Relaxed crystal structures

AgBr (P63mc), relaxed in r2SCAN:
{"group": "P6_3mc", "cell": {"a": 4.447, "c": 7.115}, "sites": [["Ag", "2b", "1/3", "2/3", 0], ["Br", "2b", "1/3", "2/3", 0.382]]}

MgPo (P63mc), relaxed in r2SCAN:
{"group": "P6_3mc", "cell": {"a": 4.709, "c": 7.686}, "sites": [["Mg", "2b", "1/3", "2/3", 0], ["Po", "2b", "1/3", "2/3", 0.3757]]}

GeS (P63mc), relaxed in r2SCAN:
{"group": "P6_3mc", "cell": {"a": 3.461, "c": 11.252}, "sites": [["Ge", "2b", "1/3", "2/3", 0], ["S", "2b", "1/3", "2/3", 0.3806]]}
